Relaxed crystal structures

La2MnN3 (P1), relaxed in r2SCAN:
{"group": "P1", "cell": {"a": 5.51, "b": 6.171, "c": 12.059, "alpha": 88.31, "beta": 86.34, "gamma": 63.71}, "sites": [["La", "1a", 0, 0, 0], ["La", "1a", 0.0623, 0.8098, 0.3008], ["La", "1a", 0.1856, 0.6155, 0.7128], ["La", "1a", 0.3832, 0.1917, 0.226], ["La", "1a", 0.484, 0.9992, 0.7918], ["La", "1a", 0.6062, 0.8147, 0.4956], ["La", "1a", 0.68, 0.6153, 0.0796], ["La", "1a", 0.9131, 0.1953, 0.5685], ["Mn", "1a", 0.302, 0.3992, 0.981], ["Mn", "1a", 0.3356, 0.41, 0.475], ["Mn", "1a", 0.7536, 0.4052, 0.3179], ["Mn", "1a", 0.7784, 0.3985, 0.8127], ["N", "1a", 0.0297, 0.4157, 0.3971], ["N", "1a", 0.0353, 0.4075, 0.8997], ["N", "1a", 0.1741, 0.7652, 0.5192], ["N", "1a", 0.175, 0.6008, 0.1058], ["N", "1a", 0.3822, 0.2104, 0.6165], ["N", "1a", 0.4509, 0.5723, 0.8973], ["N", "1a", 0.5032, 0.0676, 0.0135], ["N", "1a", 0.5615, 0.757, 0.2723], ["N", "1a", 0.6671, 0.1655, 0.3951], ["N", "1a", 0.707, 0.6065, 0.687], ["N", "1a", 0.8755, 0.2167, 0.1789], ["N", "1a", 0.916, 0.0597, 0.7835]]}

Gd2HfN3 (P-3m1), relaxed in r2SCAN:
{"group": "P-3m1", "cell": {"a": 3.371, "c": 8.441}, "sites": [["Gd", "2d", "1/3", "2/3", 0.33], ["Hf", "1a", 0, 0, 0], ["N", "1b", 0, 0, 0.5], ["N", "2d", "1/3", "2/3", 0.8577]]}

Gd2HfN3 (C2/m), relaxed in r2SCAN:
{"group": "C2/m", "cell": {"a": 5.865, "b": 10.145, "c": 5.913, "beta": 109.29}, "sites": [["Hf", "4g", 0, 0.1666, 0], ["Gd", "2b", 0, 0.5, 0], ["Gd", "2c", 0, 0, 0.5], ["Gd", "4h", 0, 0.6651, 0.5], ["N", "4i", 0.2228, 0, 0.2252], ["N", "8j", 0.2525, 0.3238, 0.229]]}

CoTh2N3 (Immm), relaxed in r2SCAN:
{"group": "Immm", "cell": {"a": 3.55, "b": 3.788, "c": 12.577}, "sites": [["Co", "2a", 0, 0, 0], ["Th", "4i", 0, 0, 0.3582], ["N", "2d", 0.5, 0, 0.5], ["N", "4i", 0, 0, 0.1646]]}

Eu2SiN3 (Cmce), relaxed in r2SCAN:
{"group": "Cmce", "cell": {"a": 5.419, "b": 10.607, "c": 11.642}, "sites": [["Eu", "8f", 0, 0.0516, 0.1439], ["Eu", "8f", 0, 0.1408, 0.5757], ["Si", "8f", 0, 0.2429, 0.3353], ["N", "8e", 0.25, 0.2801, 0.25], ["N", "8f", 0, 0.0808, 0.3665], ["N", "8f", 0, 0.1587, 0.9551]]}

GdHf2N3 (P-3m1), relaxed in r2SCAN:
{"group": "P-3m1", "cell": {"a": 3.264, "c": 8.212}, "sites": [["Gd", "1a", 0, 0, 0], ["Hf", "2d", "1/3", "2/3", 0.3379], ["N", "1b", 0, 0, 0.5], ["N", "2d", "1/3", "2/3", 0.8042]]}

GdSc2N3 (P-3m1), relaxed in r2SCAN:
{"group": "P-3m1", "cell": {"a": 3.294, "c": 8.091}, "sites": [["Gd", "1a", 0, 0, 0], ["Sc", "2d", "1/3", "2/3", 0.3421], ["N", "1b", 0, 0, 0.5], ["N", "2d", "1/3", "2/3", 0.8164]]}

UZr2N3 (C2/m), relaxed in r2SCAN:
{"group": "C2/m", "cell": {"a": 5.703, "b": 9.884, "c": 5.815, "beta": 108.8}, "sites": [["U", "4g", 0, 0.1674, 0], ["Zr", "2b", 0, 0.5, 0], ["Zr", "2c", 0, 0, 0.5], ["Zr", "4h", 0, 0.6621, 0.5], ["N", "4i", 0.2577, 0, 0.2626], ["N", "8j", 0.2536, 0.3351, 0.2637]]}
